Relaxed point defects in CdInPS (R3m)

Each is one defect in a periodic cell, named by the atoms that it adds and removes. Nearby atoms may have rearranged, and its site needn't be the most stable one. Unless it was free, the lattice is the bulk crystal's, which may come from another functional.

One interstitial P atom (Cd12In12P13S12, charge +2, atomic moments summing to 0.5 μB), relaxed in r2SCAN+rVV10:
49
Lattice="-8.2958 2.3948 -6.7899 -2.074 -8.3818 -6.7899 -10.3698 1.1974 6.7899" pbc="T T T"
Cd -10.323 -5.963 -13.52
P -10.329 -5.969 -10.989
In -10.419 -3.555 -10.14
S -6.243 -3.607 -7.818
S -4.087 -7.15 -7.654
S -14.524 -3.728 -7.666
S -8.234 0.032 -7.655
S -10.373 -3.583 -7.639
Cd -8.258 -4.768 -6.806
Cd -4.223 -4.744 -6.787
Cd -6.218 -1.288 -6.789
Cd -10.322 -1.166 -6.827
Cd -16.606 -4.912 -6.735
Cd -12.421 -4.814 -6.696
P -14.655 -1.282 -4.449
P -10.592 -1.09 -4.318
P -12.459 2.143 -4.318
P -16.58 -4.911 -4.217
P -12.33 -4.732 -4.187
P -8.101 -4.681 -4.24
P -4.324 -4.681 -4.227
P -6.209 -1.413 -4.229
P -18.761 -1.133 -4.218
In -16.714 -2.469 -3.566
P -6.237 -3.602 -3.464
In -12.612 -2.353 -3.458
In -14.561 1.022 -3.459
In -14.409 -5.885 -3.38
In -3.77 -2.185 -3.42
In -6.21 1.128 -3.351
In -10.3 1.234 -3.404
In -6.257 -6.412 -3.345
In -10.289 -5.944 -3.31
In -8.679 -2.219 -3.344
S -4.079 -2.356 -0.953
S -12.522 -2.363 -0.937
S -8.417 -2.331 -0.874
S -14.528 1.115 -0.937
S -10.332 1.22 -0.912
S -6.214 1.188 -0.85
S -10.306 -5.95 -0.821
Cd -6.251 -3.607 -0.268
Cd -12.416 0.017 -0.039
Cd -4.096 0.025 -0.037
Cd -10.485 -3.545 0.054
Cd -8.307 0.035 0.094
P -12.178 0.148 2.484
P -8.183 0.063 2.603
In -10.221 -1.161 3.409

One interstitial P atom (Cd12In12P13S12, charge -2, atomic moments summing to 0.6 μB), loosely relaxed in r2SCAN+rVV10:
49
Lattice="-8.2958 2.3948 -6.7899 -2.074 -8.3818 -6.7899 -10.3698 1.1974 6.7899" pbc="T T T"
P -10.323 -5.962 -11.134
In -10.392 -3.601 -10.229
S -14.597 -3.757 -7.716
S -10.328 -3.522 -7.695
S -7.842 -0.056 -7.654
S -3.967 -6.758 -7.649
S -6.239 -3.604 -7.585
Cd -10.396 -1.052 -6.858
Cd -12.408 -4.698 -6.754
Cd -16.671 -4.909 -6.71
Cd -8.328 -4.808 -6.73
Cd -15.056 -1.506 -6.602
P -10.372 -1.203 -4.31
P -12.452 2.4 -4.308
P -16.58 -4.828 -4.179
P -12.471 -4.826 -4.236
P -8.295 -4.786 -4.209
P -18.693 -1.172 -4.181
P -4.15 -4.706 -4.124
P -14.633 -1.262 -4.125
P -6.151 -1.24 -4.129
In -10.333 1.221 -3.613
In -6.209 -6.001 -3.46
In -12.463 -2.412 -3.516
In -8.302 -2.372 -3.461
In -14.543 1.191 -3.516
In -14.525 -6.133 -3.358
In -10.369 -5.985 -3.446
In -6.237 1.18 -3.439
In -16.681 -2.447 -3.303
In -4.113 -2.374 -3.116
P -2.441 -1.403 -1.566
S -10.063 1.379 -1.108
S -12.37 -2.231 -0.998
S -14.34 1.175 -0.998
S -10.338 -5.971 -0.911
S -8.479 -2.376 -0.926
S -6.142 1.2 -0.906
S -4.731 -2.731 -0.53
Cd -12.076 0.21 -0.232
Cd -4.034 -0.087 -0.065
Cd -8.204 -0.008 0.034
Cd -10.507 -3.606 0.078
Cd -16.271 -0.039 0.145
Cd -14.386 -3.288 0.151
P -12.424 0.011 2.196
P -8.34 -0.002 2.553
In -10.497 -1.131 3.425
Cd -10.425 1.166 6.679

One interstitial In atom (Cd12In13P12S12, charge +3), loosely relaxed in r2SCAN+rVV10:
49
Lattice="-8.2958 2.3948 -6.7899 -2.074 -8.3818 -6.7899 -10.3698 1.1974 6.7899" pbc="T T T"
P -10.409 -6.011 -11.065
In -10.274 -3.657 -10.239
S -4.143 -7.23 -7.711
S -10.448 -3.561 -7.741
S -6.247 -3.605 -7.684
S -8.334 0.032 -7.711
S -14.522 -3.576 -7.621
Cd -8.529 -4.927 -6.865
Cd -16.598 -4.787 -6.756
Cd -12.47 -4.817 -6.755
Cd -14.501 -1.188 -6.719
Cd -10.349 -1.204 -6.746
In -6.222 -3.589 -5.196
P -16.567 -4.81 -4.231
P -12.43 -4.763 -4.239
P -8.267 -4.777 -4.228
P -4.178 -4.777 -4.205
P -18.668 -1.172 -4.231
P -14.507 -1.198 -4.2
P -10.409 -1.179 -4.234
P -6.225 -1.234 -4.197
P -12.445 2.344 -4.234
In -16.59 -2.397 -3.574
In -14.48 -5.978 -3.439
In -10.468 -6.049 -3.412
In -12.45 -2.396 -3.421
In -14.517 1.181 -3.421
In -10.385 1.185 -3.394
In -6.228 1.312 -3.449
In -6.227 -6.149 -3.285
In -8.438 -2.327 -3.278
In -4 -2.316 -3.276
S -6.231 1.11 -0.951
S -10.34 -5.973 -0.92
S -12.39 -2.363 -0.905
S -14.464 1.224 -0.905
S -10.363 1.199 -0.896
S -8.284 -2.409 -0.826
S -4.132 -2.391 -0.822
Cd -14.327 -3.696 -0.081
Cd -16.591 0.228 -0.073
Cd -12.415 -7.163 -0.012
Cd -10.373 -3.605 0.034
Cd -12.428 0.008 0.033
Cd -8.332 -0.008 0.037
Cd -4.141 0.014 0.044
P -12.393 0.026 2.547
P -8.26 -0.008 2.553
In -10.339 -1.174 3.35

One interstitial In atom (Cd12In13P12S12, charge +1), loosely relaxed in r2SCAN+rVV10:
49
Lattice="-8.2958 2.3948 -6.7899 -2.074 -8.3818 -6.7899 -10.3698 1.1974 6.7899" pbc="T T T"
P -10.345 -6.007 -11.072
In -10.437 -3.647 -10.231
In -9.751 -0.818 -8.698
S -4.172 -7.227 -7.704
S -10.533 -3.845 -7.677
S -14.53 -3.573 -7.7
S -6.284 -3.575 -7.704
Cd -16.602 -4.784 -6.816
Cd -4.276 -4.848 -6.767
Cd -12.621 -4.978 -6.726
Cd -8.343 -4.775 -6.749
Cd -11.187 -1.596 -6.497
P -16.544 -4.752 -4.291
P -6.239 -1.147 -4.287
P -12.461 -4.799 -4.214
P -4.168 -4.788 -4.245
P -8.267 -4.738 -4.239
P -14.55 -1.187 -4.221
P -10.437 -1.214 -4.178
P -18.693 -1.111 -4.165
P -12.396 2.425 -4.239
In -8.295 -2.367 -3.485
In -4.231 -2.402 -3.451
In -10.359 1.213 -3.478
In -6.155 1.247 -3.528
In -14.527 -5.999 -3.429
In -6.231 -5.971 -3.427
In -10.34 -5.885 -3.424
In -16.619 -2.38 -3.43
In -12.516 -2.421 -3.36
In -14.423 1.193 -3.431
S -17.965 1.613 -1.28
S -8.447 -2.323 -0.953
S -6.102 1.295 -1.031
S -10.312 -5.868 -0.913
S -12.565 -2.441 -0.858
S -4.509 -2.355 -0.9
S -10.393 1.093 -0.947
S -14.397 1.209 -0.919
Cd -8.164 0.099 -0.22
Cd -12.404 -7.071 -0.007
Cd -16.482 -0.004 -0.011
Cd -4.18 -0.001 0.042
Cd -6.526 -3.613 0.058
Cd -10.468 -3.538 0.069
Cd -12.447 -0.072 0.059
P -7.949 0.214 2.297
P -12.389 -0.044 2.616
In -9.973 -0.96 2.907

One interstitial In atom (Cd12In13P12S12, charge +2, atomic moments summing to 0.6 μB), relaxed in r2SCAN+rVV10:
49
Lattice="-8.2958 2.3948 -6.7899 -2.074 -8.3818 -6.7899 -10.3698 1.1974 6.7899" pbc="T T T"
Cd -10.37 -5.983 -13.554
P -10.403 -6.01 -11.034
In -10.279 -3.647 -10.211
S -6.23 -3.594 -7.815
S -4.148 -7.219 -7.709
S -10.422 -3.573 -7.697
S -8.327 0.021 -7.708
S -14.521 -3.585 -7.629
Cd -8.482 -4.899 -6.814
Cd -16.608 -4.802 -6.77
Cd -14.485 -1.179 -6.768
Cd -12.464 -4.816 -6.74
Cd -10.348 -1.202 -6.737
In -6.238 -3.602 -5.235
P -16.579 -4.801 -4.252
P -18.666 -1.183 -4.25
P -14.484 -1.185 -4.257
P -12.45 -4.777 -4.224
P -8.332 -4.815 -4.168
P -4.116 -4.795 -4.183
P -10.395 -1.181 -4.223
P -6.209 -1.172 -4.181
P -12.442 2.358 -4.222
In -16.566 -2.383 -3.601
In -10.474 -6.052 -3.382
In -14.511 -5.968 -3.441
In -12.449 -2.397 -3.443
In -14.52 1.182 -3.442
In -10.38 1.189 -3.394
In -6.221 1.298 -3.42
In -6.217 -6.112 -3.307
In -8.399 -2.336 -3.305
In -4.017 -2.325 -3.32
S -10.375 -5.992 -0.881
S -12.406 -2.361 -0.922
S -6.229 1.139 -0.906
S -14.47 1.208 -0.921
S -10.365 1.198 -0.89
S -8.29 -2.403 -0.838
S -4.111 -2.376 -0.849
Cd -14.361 -3.672 -0.064
Cd -16.587 0.183 -0.058
Cd -10.387 -3.605 0.022
Cd -12.433 0.005 0.04
Cd -8.328 -0.005 0.05
Cd -4.14 0.017 0.055
P -12.391 0.028 2.555
P -8.282 -0.018 2.566
In -10.347 -1.202 3.348

S in place of one Cd atom (Cd11In12P12S13, charge +2), loosely relaxed in r2SCAN+rVV10:
48
Lattice="-8.2958 2.3948 -6.7899 -2.074 -8.3818 -6.7899 -10.3698 1.1974 6.7899" pbc="T T T"
S -10.616 -5.872 -13.299
P -10.547 -5.835 -11.2
In -10.42 -3.38 -10.206
S -8.294 -0.147 -7.784
S -6.158 -3.661 -7.73
S -14.459 -3.592 -7.693
S -10.369 -3.638 -7.733
S -3.992 -7.284 -7.343
Cd -8.268 -4.793 -6.802
Cd -10.372 -1.214 -6.826
Cd -16.495 -4.829 -6.75
Cd -12.433 -4.812 -6.727
P -8.32 -4.791 -4.276
P -18.62 -1.269 -4.3
P -14.506 -1.199 -4.268
P -10.38 -1.206 -4.294
P -6.286 -1.192 -4.326
P -12.539 2.467 -4.261
P -16.518 -4.834 -4.194
P -12.396 -4.804 -4.185
P -4.207 -4.696 -4.209
In -6.242 1.199 -3.632
In -8.323 -2.406 -3.458
In -10.585 1.139 -3.474
In -14.424 -6.063 -3.45
In -10.331 -6.036 -3.393
In -6.263 -5.932 -3.408
In -16.553 -2.432 -3.448
In -12.457 -2.397 -3.446
In -4.205 -2.288 -3.437
In -14.58 1.164 -3.424
S -6.271 1.25 -1.081
S -10.335 1.224 -0.986
S -10.231 -6.021 -0.898
S -12.365 -2.385 -0.923
S -8.265 -2.374 -0.949
S -4.148 -2.367 -0.926
S -14.48 1.173 -0.917
Cd -10.306 -3.644 -0.053
Cd -16.581 -0.042 -0.062
Cd -6.229 -3.593 -0.008
Cd -12.397 0.016 0.009
Cd -8.278 0.009 -0.029
Cd -4.362 -0.045 0.028
Cd -14.423 -3.443 0.087
P -12.422 -0.047 2.547
P -8.304 -0.016 2.501
In -10.355 -1.267 3.319

S in place of one In atom (Cd12In11P12S13, charge +3), loosely relaxed in r2SCAN+rVV10:
48
Lattice="-8.2958 2.3948 -6.7899 -2.074 -8.3818 -6.7899 -10.3698 1.1974 6.7899" pbc="T T T"
P -10.274 -5.944 -11.063
In -10.389 -3.545 -10.26
S -4.102 -7.174 -7.735
S -6.284 -3.633 -7.654
S -10.355 -3.549 -7.719
S -8.26 0.026 -7.741
S -14.477 -3.594 -7.627
Cd -12.361 -4.828 -6.877
Cd -16.58 -4.808 -6.794
Cd -8.371 -4.839 -6.812
Cd -4.191 -4.805 -6.765
Cd -10.346 -1.155 -6.812
Cd -6.259 -1.236 -6.762
Cd -14.488 -1.176 -6.742
P -16.529 -4.806 -4.264
P -18.643 -1.151 -4.268
P -10.371 -1.166 -4.274
P -12.407 2.372 -4.272
P -12.197 -4.923 -4.22
P -8.519 -4.926 -4.158
P -4.242 -4.813 -4.234
P -6.281 -1.281 -4.231
P -14.571 -1.231 -4.208
S -10.364 -5.994 -3.567
In -6.177 1.143 -3.467
In -10.285 1.238 -3.49
In -14.479 -6.077 -3.437
In -6.239 -6.09 -3.351
In -16.647 -2.436 -3.389
In -8.391 -2.368 -3.355
In -4.189 -2.43 -3.422
In -12.406 -2.334 -3.404
In -14.432 1.19 -3.402
S -10.324 -5.96 -1.106
S -12.474 -2.43 -0.913
S -4.139 -2.393 -0.909
S -14.57 1.189 -0.912
S -10.405 1.18 -0.945
S -6.171 1.18 -0.927
S -8.28 -2.354 -0.838
Cd -8.293 0.097 -0.097
Cd -12.414 -7.172 -0.013
Cd -10.381 -3.575 -0.008
Cd -12.492 -0.023 -0.033
Cd -4.093 -0.007 -0.017
P -12.498 -0.036 2.493
P -8.281 0.285 2.572
In -10.425 -1.133 3.345

S in place of one In atom (Cd12In11P12S13, charge +1), relaxed in r2SCAN+rVV10:
48
Lattice="-8.2958 2.3948 -6.7899 -2.074 -8.3818 -6.7899 -10.3698 1.1974 6.7899" pbc="T T T"
Cd -10.271 -5.928 -13.447
P -10.315 -5.958 -10.934
In -10.383 -3.518 -10.267
S -4.068 -7.208 -7.678
S -14.537 -3.605 -7.696
S -6.243 -3.608 -7.692
S -10.377 -3.528 -7.739
S -8.276 0.081 -7.676
Cd -12.42 -4.799 -6.922
Cd -8.347 -4.823 -6.929
Cd -4.17 -4.808 -6.784
Cd -14.525 -1.205 -6.771
Cd -6.251 -1.211 -6.785
Cd -10.351 -1.148 -6.803
Cd -16.623 -4.785 -6.689
P -12.211 -4.913 -4.357
P -8.524 -4.93 -4.362
P -10.378 -1.177 -4.271
P -12.425 2.368 -4.273
P -16.47 -4.839 -4.174
P -4.252 -4.81 -4.249
P -6.286 -1.287 -4.249
P -14.545 -1.22 -4.228
P -18.639 -1.073 -4.17
S -10.35 -5.986 -3.678
In -6.164 1.14 -3.479
In -14.387 -6.053 -3.39
In -6.312 -6.054 -3.42
In -8.394 -2.453 -3.422
In -16.635 -2.428 -3.435
In -12.4 -2.4 -3.423
In -4.177 -2.417 -3.444
In -14.496 1.227 -3.425
In -10.329 1.215 -3.448
S -6.17 1.154 -0.95
S -12.444 -2.432 -0.914
S -8.313 -2.413 -0.908
S -4.158 -2.404 -0.923
S -14.55 1.209 -0.916
S -10.415 1.17 -0.933
S -10.322 -5.961 -0.695
Cd -8.293 0.02 -0.137
Cd -12.498 -0.034 -0.016
Cd -4.093 -0.012 -0.015
Cd -10.377 -3.626 0.105
P -8.282 0.25 2.428
P -12.47 -0.02 2.52
In -10.357 -1.058 3.402

S in place of one In atom (Cd12In11P12S13, charge +2, atomic moments summing to 0.6 μB), relaxed in r2SCAN+rVV10:
48
Lattice="-8.2958 2.3948 -6.7899 -2.074 -8.3818 -6.7899 -10.3698 1.1974 6.7899" pbc="T T T"
Cd -10.34 -5.969 -13.523
P -10.294 -5.947 -11.005
In -10.392 -3.527 -10.268
S -4.097 -7.188 -7.715
S -14.498 -3.603 -7.668
S -6.267 -3.622 -7.679
S -10.366 -3.54 -7.74
S -8.272 0.045 -7.712
Cd -12.382 -4.819 -6.89
Cd -8.363 -4.832 -6.864
Cd -4.186 -4.805 -6.775
Cd -14.503 -1.193 -6.758
Cd -10.354 -1.158 -6.808
Cd -6.255 -1.227 -6.774
Cd -16.568 -4.816 -6.742
P -12.205 -4.911 -4.292
P -8.528 -4.93 -4.262
P -10.373 -1.174 -4.276
P -12.418 2.372 -4.277
P -16.501 -4.825 -4.219
P -4.251 -4.808 -4.244
P -6.284 -1.287 -4.243
P -14.555 -1.225 -4.221
P -18.643 -1.109 -4.216
S -10.36 -5.99 -3.6
In -6.174 1.136 -3.478
In -10.312 1.225 -3.478
In -14.425 -6.063 -3.423
In -6.28 -6.068 -3.392
In -16.637 -2.429 -3.415
In -12.4 -2.368 -3.418
In -8.391 -2.414 -3.391
In -4.179 -2.42 -3.437
In -14.465 1.21 -3.417
S -10.402 1.176 -0.952
S -6.174 1.171 -0.95
S -12.463 -2.428 -0.916
S -8.291 -2.379 -0.877
S -4.148 -2.398 -0.92
S -14.556 1.19 -0.915
S -10.325 -5.962 -0.781
Cd -8.29 0.063 -0.101
Cd -12.483 -0.025 -0.028
Cd -4.104 -0.009 -0.019
Cd -10.378 -3.562 0.053
P -12.48 -0.028 2.503
P -8.277 0.261 2.497
In -10.383 -1.087 3.369

P in place of one Cd atom (Cd11In12P13S12, charge +3), loosely relaxed in r2SCAN+rVV10:
48
Lattice="-8.2958 2.3948 -6.7899 -2.074 -8.3818 -6.7899 -10.3698 1.1974 6.7899" pbc="T T T"
P -10.345 -5.973 -11.358
In -10.39 -3.527 -10.334
S -10.356 -3.635 -7.805
S -14.577 -3.611 -7.693
S -6.25 -3.603 -7.671
S -3.769 -7.384 -7.513
S -8.28 0.422 -7.517
Cd -12.455 -4.795 -6.829
Cd -10.518 -1.299 -6.779
Cd -14.552 -1.216 -6.78
Cd -8.336 -4.819 -6.725
Cd -16.516 -4.888 -6.643
P -12.44 -4.759 -4.274
P -14.506 -1.19 -4.255
P -10.349 -1.233 -4.289
P -12.464 2.428 -4.286
P -8.346 -4.821 -4.182
P -4.203 -4.797 -4.241
P -6.253 -1.245 -4.239
P -16.541 -4.78 -4.125
P -18.633 -1.159 -4.127
In -10.421 1.167 -3.612
In -14.435 -6.028 -3.503
In -10.437 -6.024 -3.497
In -12.442 -2.37 -3.466
In -4.155 -2.402 -3.474
In -6.172 1.144 -3.544
In -14.497 1.188 -3.463
In -6.263 -5.992 -3.419
In -16.544 -2.368 -3.401
In -8.32 -2.431 -3.422
S -10.298 1.236 -1.075
S -4.164 -2.408 -0.958
S -6.241 1.223 -1.015
S -12.433 -2.379 -0.936
S -8.339 -2.433 -0.906
S -14.501 1.204 -0.935
S -10.688 -6.169 -0.697
Cd -12.358 0.054 -0.064
P -12.422 -7.176 -0.012
Cd -4.294 -0.083 0.014
Cd -8.3 -0.003 -0.039
Cd -14.489 -3.462 0.059
Cd -10.417 -3.459 0.147
Cd -16.475 -0.028 0.058
P -12.46 -0.008 2.497
P -8.269 -0.009 2.517
In -10.365 -1.106 3.284

P in place of one Cd atom (Cd11In12P13S12, charge +1), loosely relaxed in r2SCAN+rVV10:
48
Lattice="-8.2958 2.3948 -6.7899 -2.074 -8.3818 -6.7899 -10.3698 1.1974 6.7899" pbc="T T T"
P -10.452 -6.037 -11.359
In -10.379 -3.596 -10.388
S -10.354 -3.678 -7.834
S -14.395 -3.595 -7.71
S -6.19 -3.574 -7.71
S -4.084 -7.425 -7.522
S -8.476 0.168 -7.523
Cd -8.279 -4.78 -6.788
Cd -10.533 -1.351 -6.779
Cd -14.552 -1.216 -6.78
Cd -12.387 -4.851 -6.731
Cd -16.441 -4.763 -6.723
P -8.282 -4.784 -4.262
P -4.179 -4.804 -4.272
P -10.396 -1.265 -4.263
P -6.249 -1.22 -4.272
P -12.516 2.403 -4.267
P -16.538 -4.798 -4.176
P -12.408 -4.834 -4.181
P -14.516 -1.198 -4.246
P -18.646 -1.148 -4.174
In -10.457 1.147 -3.571
In -6.226 1.186 -3.597
In -4.167 -2.408 -3.485
In -14.472 -6.039 -3.399
In -6.235 -5.994 -3.436
In -16.577 -2.387 -3.444
In -12.473 -2.426 -3.428
In -8.306 -2.407 -3.432
In -14.561 1.185 -3.43
In -10.299 -5.948 -3.309
S -4.182 -2.418 -0.961
S -10.369 1.2 -1.022
S -6.283 1.253 -1.043
S -12.423 -2.413 -0.9
S -8.237 -2.282 -0.918
S -14.529 1.228 -0.901
S -10.078 -5.812 -0.836
Cd -14.491 -3.594 0.01
Cd -4.355 -0.068 0.008
Cd -16.584 0.024 0.009
Cd -12.436 0.01 -0.026
Cd -10.274 -3.467 0.069
Cd -8.321 0.088 0.059
P -12.465 -0.011 2.526
P -8.318 0.052 2.609
In -10.395 -1.133 3.391
P -10.443 1.151 6.685

P in place of one Cd atom (Cd11In12P13S12, charge +2, atomic moments summing to 0.6 μB), loosely relaxed in r2SCAN+rVV10:
48
Lattice="-8.2958 2.3948 -6.7899 -2.074 -8.3818 -6.7899 -10.3698 1.1974 6.7899" pbc="T T T"
P -10.423 -6.017 -11.321
In -10.382 -3.556 -10.355
S -10.353 -3.64 -7.815
S -14.492 -3.602 -7.702
S -6.216 -3.588 -7.695
S -3.925 -7.42 -7.508
S -8.386 0.309 -7.511
Cd -12.422 -4.813 -6.777
Cd -8.307 -4.795 -6.764
Cd -10.512 -1.299 -6.779
Cd -14.55 -1.213 -6.782
Cd -16.521 -4.8 -6.711
P -4.189 -4.801 -4.256
P -10.376 -1.251 -4.275
P -14.511 -1.196 -4.252
P -6.252 -1.231 -4.255
P -12.496 2.416 -4.275
P -16.539 -4.792 -4.165
P -12.415 -4.8 -4.228
P -8.304 -4.795 -4.233
P -18.637 -1.156 -4.167
In -10.466 1.144 -3.565
In -6.196 1.165 -3.566
In -14.449 -6.033 -3.463
In -4.163 -2.406 -3.479
In -10.353 -5.976 -3.387
In -6.247 -5.992 -3.428
In -16.562 -2.381 -3.429
In -12.461 -2.404 -3.446
In -8.313 -2.417 -3.427
In -14.536 1.183 -3.448
S -4.173 -2.409 -0.96
S -10.336 1.221 -1.031
S -6.258 1.237 -1.027
S -12.422 -2.397 -0.918
S -8.294 -2.366 -0.911
S -14.51 1.219 -0.919
S -10.331 -5.966 -0.825
Cd -14.483 -3.525 0.035
Cd -4.311 -0.071 0.011
Cd -16.516 -0.002 0.035
Cd -12.402 0.027 -0.037
Cd -8.31 0.034 0.01
P -0.064 -0.038 -0.003
Cd -10.345 -3.528 0.078
P -12.464 -0.013 2.517
P -8.291 0.031 2.56
In -10.373 -1.12 3.324

P in place of one In atom (Cd12In11P13S12, charge +2), relaxed in r2SCAN+rVV10:
48
Lattice="-8.2958 2.3948 -6.7899 -2.074 -8.3818 -6.7899 -10.3698 1.1974 6.7899" pbc="T T T"
P -10.279 -5.941 -11.091
In -10.388 -3.543 -10.276
S -4.136 -7.167 -7.742
S -10.357 -3.568 -7.735
S -6.307 -3.644 -7.678
S -8.273 -0.002 -7.744
S -14.457 -3.603 -7.636
Cd -16.534 -4.836 -6.816
Cd -12.343 -4.836 -6.778
Cd -4.213 -4.793 -6.763
Cd -6.259 -1.253 -6.762
Cd -10.359 -1.186 -6.798
Cd -8.385 -4.843 -6.745
Cd -14.492 -1.183 -6.743
P -16.536 -4.81 -4.283
P -10.367 -1.174 -4.263
P -18.647 -1.15 -4.284
P -12.416 2.378 -4.263
P -12.175 -4.923 -4.168
P -4.239 -4.808 -4.234
P -6.277 -1.28 -4.233
P -14.55 -1.222 -4.208
P -8.527 -4.93 -4.124
In -14.451 -6.039 -3.459
In -6.183 1.144 -3.486
In -10.291 1.236 -3.493
In -6.26 -6.062 -3.366
P -10.35 -5.979 -3.424
In -16.639 -2.43 -3.422
In -12.406 -2.37 -3.42
In -8.376 -2.401 -3.367
In -4.169 -2.416 -3.435
In -14.472 1.209 -3.422
S -10.35 -5.98 -1.293
S -10.376 1.193 -0.952
S -12.484 -2.423 -0.915
S -4.139 -2.391 -0.914
S -14.561 1.169 -0.917
S -6.194 1.193 -0.946
S -8.274 -2.339 -0.846
Cd -10.375 -3.53 -0.027
Cd -12.457 -0.011 -0.03
Cd -4.133 0.002 -0.008
Cd -0.048 -0.029 -0.035
Cd -8.286 0.11 0.012
P -12.47 -0.021 2.5
P -8.271 0.294 2.622
In -10.376 -1.124 3.328

Cd in place of one S atom (Cd13In12P12S11, charge +4), loosely relaxed in r2SCAN+rVV10:
48
Lattice="-8.2958 2.3948 -6.7899 -2.074 -8.3818 -6.7899 -10.3698 1.1974 6.7899" pbc="T T T"
P -10.358 -5.982 -10.901
In -10.428 -3.568 -10.234
S -14.48 -3.522 -7.764
S -4.147 -7.121 -7.706
S -10.307 -3.552 -7.714
S -6.181 -3.605 -7.747
S -8.264 0.01 -7.719
Cd -12.4 -4.671 -6.818
Cd -8.243 -4.733 -6.793
Cd -4.146 -4.757 -6.729
Cd -10.517 -1.265 -6.696
Cd -6.211 -1.384 -6.624
Cd -16.031 -4.977 -6.529
Cd -8.848 2.168 -6.475
P -12.522 -4.717 -4.264
P -14.503 -1.236 -4.285
P -12.368 2.415 -4.286
P -16.602 -4.778 -4.16
P -4.166 -4.77 -4.233
P -8.249 -4.748 -4.245
P -18.68 -1.269 -4.238
P -6.233 -1.201 -4.162
P -10.351 -1.136 -4.211
In -10.392 -5.879 -4.012
In -14.372 1.142 -3.636
In -6.21 -6.006 -3.49
In -16.561 -2.365 -3.46
In -12.399 -2.333 -3.464
In -14.517 -5.986 -3.404
In -8.327 -2.364 -3.447
In -4.18 -2.416 -3.41
In -6.212 1.175 -3.425
In -10.368 1.217 -3.344
Cd -16.603 2.471 -1.728
S -12.484 -2.362 -0.95
S -14.548 1.226 -0.968
S -8.266 -2.38 -0.909
S -4.117 -2.346 -0.909
S -6.2 1.258 -0.897
S -10.404 1.265 -0.833
Cd -8.278 0.051 -0.203
Cd -6.174 -3.551 -0.003
Cd -4.159 0.038 -0.019
Cd -10.388 -3.142 0.143
Cd -12.393 -0.038 0.055
P -12.533 0.041 2.548
P -8.317 -0.031 2.525
In -10.547 -1.27 3.227

Cd in place of one S atom (Cd13In12P12S11, charge -2), relaxed in r2SCAN+rVV10:
48
Lattice="-8.2958 2.3948 -6.7899 -2.074 -8.3818 -6.7899 -10.3698 1.1974 6.7899" pbc="T T T"
P -10.453 -6.002 -10.83
In -10.299 -3.54 -10.275
Cd -18.683 -5.03 -7.941
S -6.244 -3.505 -7.851
S -14.425 -3.57 -7.76
S -4.373 -7.16 -7.692
S -10.359 -3.514 -7.738
S -8.329 0.027 -7.745
Cd -8.275 -4.761 -6.923
Cd -16.306 -5.013 -6.782
Cd -12.386 -4.798 -6.801
Cd -10.364 -1.143 -6.742
Cd -2.21 -7.924 -6.524
P -18.661 -1.243 -4.559
P -8.14 -4.649 -4.422
P -16.511 -4.805 -4.253
P -12.39 -4.8 -4.288
P -4.109 -4.774 -4.296
P -14.526 -1.132 -4.313
P -6.187 -1.138 -4.259
P -10.38 -1.213 -4.214
P -12.457 2.394 -4.201
In -16.606 -2.36 -3.603
In -6.195 -5.955 -3.503
In -12.512 -2.408 -3.493
In -4.133 -2.385 -3.474
In -6.195 1.251 -3.481
In -14.438 -5.998 -3.421
In -8.239 -2.329 -3.395
In -14.568 1.239 -3.406
In -10.431 1.147 -3.337
In -10.153 -5.458 -3.121
S -12.442 -2.535 -0.976
S -8.425 -2.431 -0.894
S -4.177 -2.413 -0.936
S -14.324 0.893 -0.903
S -6.288 1.184 -0.927
S -10.362 1.152 -0.822
Cd -10.819 -4.533 -0.412
Cd -6.323 -3.556 -0.051
Cd -14.602 -3.531 -0.052
Cd -16.61 0.062 -0.01
Cd -12.3 -0.255 0.086
Cd -8.3 -0.086 0.147
Cd -4.276 -0.05 0.059
P -12.393 -0.028 2.594
P -8.297 0.216 2.713
In -10.295 -1.293 3.273

Cd in place of one S atom (Cd13In12P12S11, charge -4), relaxed in r2SCAN+rVV10:
48
Lattice="-8.2958 2.3948 -6.7899 -2.074 -8.3818 -6.7899 -10.3698 1.1974 6.7899" pbc="T T T"
P -10.495 -6.003 -10.901
In -10.325 -3.566 -10.25
S -14.131 -3.453 -7.814
Cd -18.371 -4.993 -7.749
S -10.315 -3.672 -7.713
S -6.117 -3.489 -7.702
S -8.502 -0.068 -7.696
S -4.235 -7.187 -7.626
Cd -8.16 -4.8 -6.888
Cd -12.356 -4.951 -6.783
Cd -10.495 -1.297 -6.783
Cd -2.078 -8.218 -6.667
Cd -16.334 -3.782 -6.495
P -8.266 -4.759 -4.389
P -18.672 -1.214 -4.398
P -12.445 -4.836 -4.289
P -4.124 -4.777 -4.28
P -10.433 -1.23 -4.253
P -6.228 -1.149 -4.288
P -14.525 -1.183 -4.246
P -12.514 2.398 -4.216
P -16.493 -4.799 -4.104
In -6.236 -5.941 -3.504
In -8.288 -2.395 -3.515
In -4.156 -2.372 -3.498
In -6.229 1.265 -3.532
In -14.462 -6.059 -3.388
In -12.49 -2.469 -3.405
In -16.642 -2.356 -3.431
In -10.472 1.149 -3.389
In -14.649 1.233 -3.447
In -10.315 -5.836 -3.184
S -8.376 -2.451 -1.023
S -6.277 1.183 -0.973
S -12.199 -2.671 -0.914
S -4.186 -2.344 -0.95
S -10.493 1.067 -0.882
S -14.565 1.318 -0.927
Cd -10.323 -4.589 -0.305
Cd -12.649 -0.237 -0.117
Cd -14.402 -3.552 -0.032
Cd -6.295 -3.485 -0.015
Cd -8.36 -0.129 -0.049
Cd -4.235 0.023 0.043
Cd -16.67 0.144 -0.04
P -12.448 -0.033 2.478
P -8.368 0.07 2.451
In -10.372 -1.258 3.321
